Relaxed surfaces of ZrO2 (P42/nmc)

Miller indices refer to the conventional cell with roughly a = 3.6 Å, c = 5.2 Å. A slab's termination, or an adsorbate's site, needn't be the most stable one. Unless it was free, the lattice is the bulk crystal's, which may come from another functional.

A (102) slab (16 O and 8 Zr atoms), relaxed in r2SCAN:
24
Lattice="3.6015 0 0 0 8.9004 0 0 0 24.0697" pbc="T T F"
O 0 0.086 7.405
Zr 1.801 0.489 8.256
O 1.801 2.532 8.355
O 0 5.356 9.462
Zr 0 3.154 9.584
O 0 1.13 9.742
O 1.801 7.989 9.894
Zr 1.801 5.978 10.435
O 1.801 3.812 10.495
Zr 0 8.892 11.403
O 0 6.845 11.579
O 0 2.71 11.858
O 1.801 0.596 12.212
O 1.801 5.362 12.491
Zr 1.801 3.315 12.667
Zr 0 6.229 13.635
O 0 8.395 13.574
O 0 4.217 14.176
O 1.801 2.176 14.327
Zr 1.801 0.152 14.485
O 1.801 6.851 14.608
O 0 0.774 15.714
Zr 0 2.817 15.814
O 1.801 3.22 16.665
